Relaxed surfaces of CrZr15N17O7 (P1)

Miller indices refer to the conventional cell with roughly a = 8.7 Å, b = 8.7 Å, c = 8.7 Å, alpha = 109.3°, beta = 109.3°, gamma = 109.3°. A slab's termination, or an adsorbate's site, needn't be the most stable one. Unless it was free, the lattice is the bulk crystal's, which may come from another functional.

A (010) slab (2 Cr, 34 N, 14 O and 30 Zr atoms, net moment 2 μB), relaxed in r2SCAN with the first 34 atoms held:
80
Lattice="8.6971 0 0 -2.8375 8.2621 0 0 0 28.1756" pbc="T T F"
Zr 5.756 2.107 11.399
Zr 0.004 6.246 11.386
N 6.773 0.208 11.496
O 0.513 4.103 11.593
N 6.561 6.175 11.713
Zr 2.77 4.372 11.757
O 0.539 1.006 12.848
Zr 2.721 7.375 12.926
N 6.818 3.147 13.028
O 4.739 1.222 13.111
Zr 5.617 4.961 13.113
Zr 2.592 0.787 13.259
N 2.415 2.92 13.327
N 3.527 5.496 13.384
N 0.608 7.007 13.373
Zr 0.177 2.934 13.486
N 6.25 6.409 14.69
Zr 6.104 1.913 14.76
N 3.786 8.088 14.77
O 0.704 4.526 14.88
Zr 2.852 4.201 14.992
O 5.058 3.869 15.093
N 1.904 0.29 15.225
Zr -0.349 6.499 15.203
N -0.541 1.976 15.275
Cr 5.708 8.198 15.312
Zr 5.576 5.387 16.456
N 5.104 1.394 16.599
N 2.217 2.935 16.597
N 3.41 5.513 16.695
Zr 3.07 7.616 16.715
Zr 0.132 3.436 16.844
O 0.989 7.166 16.844
N 5.371 7.656 16.85
O -1.267 7.615 7.318
O 6.782 0.979 7.352
N 3.376 2.096 7.489
Zr 0.12 6.083 7.721
N 1.277 4.249 7.766
Zr 8.482 0.056 7.913
Zr 5.43 2.26 8.141
Cr 2.918 3.613 8.223
N 4.534 4.28 8.327
N 1.25 7.422 8.476
Zr 2.78 0.803 9.041
N 5.01 7.015 9.324
N 0.528 1.21 9.369
N -0.701 5.389 9.418
Zr 0.337 3.431 9.545
O 6.82 3.025 9.66
Zr 2.952 7.556 9.711
N 4.787 1.247 9.763
N 2.463 3.084 9.815
Zr 5.88 5.092 9.851
O 2.391 0.035 11.102
N 2.146 6.306 11.078
Zr -2.746 8.148 11.103
N 4.769 4.047 11.312
N -1.058 5.229 16.921
Zr 3.013 1.021 16.984
N 7.847 2.228 18.315
Zr 2.962 4.022 18.254
O 5.276 4.227 18.307
N -1.008 8.18 18.523
Zr 5.722 2.116 18.673
N 0.991 4.343 18.699
Zr 0.005 6.239 18.697
O 3.395 8.216 18.768
N 3.59 2.074 18.922
Zr 8.526 0.227 19.09
Zr -0.32 3.2 20.038
O -1.156 5.3 20.068
Zr 2.659 0.81 20.175
Zr 5.594 4.889 20.232
O 3.403 4.989 20.168
Zr 3.088 6.934 20.347
N 1.04 7.338 20.276
N 0.722 1.501 20.549
N 6.251 2.941 20.528
N 5.142 7.019 20.483

A (01-1) slab (2 Cr, 34 N, 14 O and 30 Zr atoms, net moment 2 μB), relaxed in r2SCAN with the first 33 atoms held:
80
Lattice="8.7358 0 0 -2.9978 8.2746 0 0 0 28.1667" pbc="T T F"
N 4.718 3.895 11.33
N 6.846 0.086 11.448
Zr 5.787 2.038 11.433
Zr -0.089 6.177 11.412
N 0.434 4.045 11.684
O 6.454 6.103 11.701
Zr 2.643 4.215 11.753
O 0.461 0.825 13.044
Zr 2.615 7.416 12.982
N 4.796 1.145 13.107
O 6.791 3.089 13.051
Zr 2.76 0.711 13.209
Zr 5.458 4.803 13.244
O 3.517 5.498 13.175
N 2.396 2.909 13.432
N 0.539 6.905 13.352
Zr 0.264 2.984 13.52
N 6.327 6.129 14.647
Zr 5.947 1.825 14.801
N 3.562 7.955 14.755
N 4.785 3.739 14.99
N 0.861 4.427 15.015
Zr 5.688 8.209 15.007
N 2.092 0.181 15.23
Zr -0.303 6.327 15.164
N -0.68 2.021 15.317
Cr 2.729 3.853 15.264
Zr 5.392 5.157 16.44
N 2.326 2.761 16.455
N 5.123 1.23 16.631
N 3.249 5.241 16.606
Zr 0.113 3.372 16.732
Zr 2.921 7.457 16.77
N 3.479 2.039 7.574
N 0.653 3.944 7.614
Zr 0.186 5.88 7.72
N -1.506 7.931 7.741
N 7.082 0.572 7.83
Zr 2.832 3.971 7.944
Zr 5.503 2.208 8.083
N 4.928 4.258 8.113
N 2.085 6.238 8.191
Cr 8.652 0.021 8.377
Zr 2.564 0.987 9.117
N 5.166 6.988 9.403
N -0.708 5.466 9.485
Zr 3.064 7.507 9.462
N 0.439 1.191 9.578
Zr 0.058 3.417 9.596
O 4.786 0.977 9.669
N 6.779 2.908 9.729
O 2.32 3.201 9.793
Zr 5.9 4.857 9.781
O 2.054 6.265 11.072
N 2.419 0.033 11.167
Zr -2.808 8.088 11.215
Zr 3.068 0.699 16.923
N 0.87 7.005 16.904
O -1.156 5.067 16.989
O 5.209 7.361 17.02
Zr 2.988 3.975 18.193
N 5.228 4.049 18.274
O 7.847 2.073 18.35
Zr 5.711 1.97 18.613
N 0.92 4.154 18.641
Zr -0.111 6.005 18.625
N -1.168 8.027 18.585
N 3.235 8.08 18.82
O 3.574 1.892 19.014
Zr 5.431 8.25 18.989
Zr -0.447 3.165 20.087
O 3.29 4.926 20.128
N -1.178 5.138 20.146
Zr 2.584 0.609 20.168
Zr 5.583 4.716 20.198
Zr 3.034 6.875 20.398
N 6.268 2.754 20.518
N 5.067 6.983 20.515
O 0.905 7.35 20.47
O 0.745 1.439 20.553

A (1-31) slab (4 Cr, 68 N, 28 O and 60 Zr atoms, net moment 4 μB), relaxed in r2SCAN with the first 73 atoms held:
160
Lattice="14.1884 0 0 -7.0026 12.4302 0 0 0 25.8893" pbc="T T F"
N -0.197 3.886 10.693
O -3.165 10.282 10.73
N 5.521 6.944 10.84
N 12.692 1.243 10.868
O 7.058 4.462 10.942
N -0.234 10.314 10.889
O 5.144 0.874 10.995
N 1.485 1.232 10.974
N 3.846 4.087 10.987
Cr 7.188 12.374 11.125
Zr 5.642 2.986 11.206
Zr 8.855 3.394 11.195
Zr -0.158 5.932 11.236
Zr -5.089 9.148 11.313
Zr -3.864 12.309 11.304
Zr 1.813 3.405 11.366
Zr 7.079 0.004 11.474
Zr -3.499 6.218 11.489
Zr 3.588 6.223 11.469
Zr 5.381 9.031 11.616
Zr 11.054 0.111 11.682
Zr 12.241 3.288 11.678
Zr 7.34 6.427 11.708
Zr -1.735 9.07 11.747
Zr 1.6 9.507 11.755
N 3.346 8.347 11.997
N 5.684 11.227 11.983
O 2.063 11.549 11.979
N 7.469 2.024 12.082
N 1.66 5.48 12.123
N -5.535 11.212 12.055
O 10.348 2.172 12.243
N 7.367 8.517 12.285
N 0.112 7.872 12.432
O 9.11 5.189 12.52
N -1.817 5.327 12.498
N -3.576 8.165 12.531
N 3.62 0.146 13.358
N 1.874 2.961 13.397
O 5.234 3.147 13.413
N -0.129 12.185 13.622
O 3.905 6.151 13.659
N 12.591 2.812 13.769
N 6.836 6.183 13.818
N -1.428 9.542 13.797
O -0.06 0.331 13.871
O 5.212 9.173 13.924
N 1.552 9.531 13.903
N 3.914 12.385 13.916
Cr 0.07 8.242 14.054
Zr 5.709 11.285 14.135
Zr -5.266 11.693 14.124
Zr 6.912 1.801 14.166
Zr 1.981 5.016 14.242
Zr 3.206 8.178 14.233
Zr 1.881 11.704 14.295
Zr 3.572 2.087 14.418
Zr 10.659 2.092 14.398
Zr 7.147 8.303 14.403
Zr -1.737 4.9 14.546
Zr 0.222 2.296 14.637
Zr -3.066 8.41 14.611
Zr -1.879 11.587 14.607
Zr 5.335 4.939 14.676
Zr 8.67 5.375 14.684
N 10.417 4.216 14.926
N -1.434 7.096 14.913
O 9.134 7.417 14.908
N 1.535 7.081 14.984
N 7.537 10.323 15.012
N 8.73 1.348 15.052
N 0.249 4.385 15.214
O -3.773 10.47 15.173
N 3.561 8.335 7.584
N 1.917 11.385 7.553
O 5.31 11.38 7.565
N 6.976 8.155 7.74
O 10.823 2.077 7.894
O 0.008 8.481 7.862
O -1.917 5.116 7.979
N 8.65 5.355 8.022
N -3.244 8.238 8.019
N -1.602 11.146 7.995
N -0.299 2.141 8.058
N 5.848 5.289 8.296
Zr 3.607 10.382 8.274
Zr 10.327 3.975 8.444
Zr -1.495 7.163 8.385
Zr 8.905 7.647 8.445
Zr 6.827 10.106 8.425
Zr 9.149 0.765 8.494
Zr 1.867 7.679 8.492
Zr -0.113 4.092 8.639
Zr 5.221 7.471 8.641
Zr -3.365 10.292 8.641
Zr 12.445 0.783 8.749
Cr 7.327 4.546 8.725
Zr 0.257 10.629 8.653
Zr 5.27 0.675 8.863
Zr 1.456 1.215 8.921
O 2.037 3.404 8.858
Zr 3.963 4.223 8.932
N 3.21 0.067 9.003
N 5.378 2.773 9.068
N 8.559 2.998 9.178
N 0.392 6.155 9.173
N -5.404 9.643 9.216
O 3.277 6.258 9.346
N 7.298 0.251 9.383
N 7.248 12.086 9.362
N 5.287 9.44 9.547
O 2.002 9.357 9.588
N 3.551 12.28 9.609
N 10.762 4.277 10.402
N 9.005 7.069 10.434
O -1.843 7.271 10.443
N 7.167 3.749 15.263
O 1.988 1.051 15.45
N 5.227 1.187 15.41
N 3.465 4.035 15.472
N 3.684 8.444 16.249
N 1.963 11.28 16.318
O 5.257 11.348 16.267
O 10.967 2.078 16.526
N 6.963 8.015 16.491
N -1.505 11.077 16.647
N -0.316 2.15 16.689
N 5.639 5.399 16.704
N -3.126 8.221 16.838
O -0.01 8.63 16.772
N 8.828 5.513 16.851
Cr 7.041 3.851 17.01
Zr 10.295 4.068 16.983
O -1.974 4.949 16.984
Zr -1.327 7.124 16.977
Zr 8.965 7.638 17.042
Zr 1.807 7.546 17.179
Zr 9.059 0.857 17.253
Zr 0.207 4.184 17.26
Zr 7.023 10.161 17.272
Zr -3.573 10.458 17.265
Zr 12.479 0.604 17.39
Zr 5.374 0.675 17.433
Zr 3.953 4.343 17.443
Zr 5.111 7.551 17.383
Zr 1.56 1.108 17.532
Zr 0.432 10.634 17.462
N 5.686 2.978 17.635
N 8.436 3.037 17.616
Zr 3.674 10.389 17.609
N 0.39 6.146 17.82
N 3.382 0.057 17.881
O 1.993 3.242 17.921
N -5.296 9.542 17.92
O 3.409 6.252 17.99
N 7.279 12.228 18.027
N 7.287 0.152 18.148
O 1.977 9.356 18.316
N 5.344 9.361 18.321
N 3.692 12.398 18.27

A (111) slab (4 Cr, 68 N, 28 O and 60 Zr atoms, net moment 8 μB), relaxed in r2SCAN with the first 64 atoms held:
160
Lattice="14.1884 0 0 7.0908 12.412 0 0 0 26.7089" pbc="T T F"
Zr 3.868 4.25 11.233
Zr 8.739 6.835 11.228
Zr 14.081 4.089 11.403
Zr 10.543 10.288 11.401
Zr 17.645 10.309 11.399
Zr 1.845 0.893 11.625
Zr 12.316 1.217 11.635
Zr 5.199 1.328 11.555
Cr 7.005 3.779 11.575
Zr 10.141 3.969 11.577
Zr 5.526 6.98 11.61
Zr 6.797 10.165 11.752
N 14.302 2.018 11.9
N 8.615 11.151 11.887
N 19.327 11.555 11.908
O 10.232 8.228 12.036
O 16.065 11.622 12.03
O 16.068 4.857 12.072
N 10.281 1.803 12.155
N 3.358 2.366 12.151
N 7.354 8.125 12.229
N 5.5 4.968 12.374
N 8.47 5.04 12.365
N 7.046 2.369 12.46
O 14.013 10.372 13.237
N 15.558 7.34 13.342
N 12.577 7.236 13.367
N 13.771 4.236 13.597
N 17.693 9.949 13.581
N 10.801 10.538 13.577
O 5.098 0.727 13.664
O 10.84 4.097 13.68
O 5.028 7.477 13.673
N 1.738 0.773 13.844
N 12.455 1.173 13.862
N 6.758 10.327 13.863
Zr 14.275 2.163 14.063
Zr 15.605 5.319 14.074
Zr 8.768 11.121 14.095
Zr 19.196 11.454 14.102
Zr 10.939 8.378 14.167
Zr 15.81 10.963 14.162
Zr 3.436 2.025 14.332
Zr 10.523 2.004 14.335
Zr 6.963 8.217 14.337
Zr 12.27 5.456 14.489
Cr 14.075 7.908 14.509
Zr 17.212 8.098 14.511
Zr 12.597 11.108 14.543
Zr 8.916 5.021 14.559
Zr 5.198 5.346 14.569
Zr 6.776 1.881 14.686
N 8.594 2.867 14.82
N 5.118 3.272 14.841
N 7.184 6.147 14.834
O 16.044 3.338 14.964
O 8.95 8.985 15.006
O 17.303 12.356 14.97
N 17.351 5.931 15.089
N 10.429 6.495 15.084
N 14.424 12.253 15.162
N 12.571 9.096 15.308
N 15.54 9.168 15.298
N 14.117 6.498 15.394
N 19.762 11.49 7.601
N 6.854 8.284 7.686
N 6.941 2.076 7.825
N 10.722 2.204 7.83
N 3.689 1.83 7.941
N 8.84 5.057 7.878
N 5.35 5.26 7.873
O 12.283 11.644 7.894
O 12.075 4.897 7.992
O 18.001 8.173 8
Zr 7.118 6.259 8.188
Zr 8.781 2.967 8.278
Zr 5.239 3.176 8.315
Zr 11.018 0.169 8.366
Zr 8.404 9.315 8.534
Zr 6.997 0.05 8.561
Zr 1.849 2.672 8.558
Zr 10.555 6.116 8.599
Zr 3.563 6.23 8.613
Zr 19.465 9.58 8.55
N 15.691 6.936 8.74
N 12.244 7.514 8.663
Zr 10.507 12.347 8.693
Zr 12.371 3.03 8.766
Zr 13.86 6.023 8.767
Zr 16.154 9.122 8.803
Zr 12.358 9.57 8.755
N 14.433 10.287 8.801
Cr 20.973 12.172 8.838
N 1.358 0.642 9.003
N 14.358 3.869 9.135
N 10.302 10.186 9.077
O 8.962 0.607 9.17
O 3.141 4.174 9.206
O 9.042 7.541 9.248
N 17.6 10.632 9.206
N 12.589 0.936 9.476
N 7.067 10.444 9.518
O 6.936 6.249 10.236
N 5.514 3.084 10.406
N 8.62 3.17 10.352
N 6.649 0.058 10.581
N 10.689 5.849 10.633
N 17.869 6.445 10.649
O 10.868 12.38 10.735
O 12.12 3.413 10.774
N 13.868 6.184 10.812
O 19.246 8.97 10.762
N 12.492 9.452 10.836
N 15.918 9.031 10.85
Zr 8.57 1.22 11.167
Zr 14.336 10.465 11.151
Zr 15.839 6.956 11.255
Zr 12.149 7.344 11.298
O 14.022 2.12 16.11
N 19.563 11.258 16.245
N 8.473 11.462 16.192
N 3.44 1.68 16.448
N 10.825 2.209 16.436
O 17.879 8.274 16.426
N 6.661 8.493 16.374
O 12.1 4.838 16.491
O 12.126 11.669 16.489
N 5.401 5.212 16.708
N 6.665 2.024 16.896
Zr 4.918 3.2 16.908
N 8.754 4.843 16.869
Zr 8.857 2.642 17.009
Zr 6.918 6.614 17.113
Zr 8.541 9.476 17.08
Zr 18.024 12.358 17.138
Zr 1.635 2.837 17.158
Zr 10.541 6.299 17.224
Zr 14.162 12.261 17.188
Zr 12.679 2.832 17.347
Zr 17.766 6.284 17.312
Zr 10.014 12.169 17.281
Zr 15.917 9.172 17.424
Zr 12.302 9.407 17.426
Zr 13.998 6.108 17.55
Zr 19.295 9.508 17.496
Cr 6.975 12.181 17.627
O 8.892 0.638 17.7
O 3.117 4.18 17.72
O 8.858 7.434 17.7
N 15.789 7.094 17.879
N 12.266 7.327 17.854
N 10.358 10.13 17.851
N 14.159 10.263 17.884
N 17.493 10.466 17.946
N 14.278 4.052 17.984
N 9.473 4.503 17.967
N 1.272 0.808 18.148
N 12.668 0.772 18.125
O 5.215 7.318 18.264
N 6.984 10.671 18.334
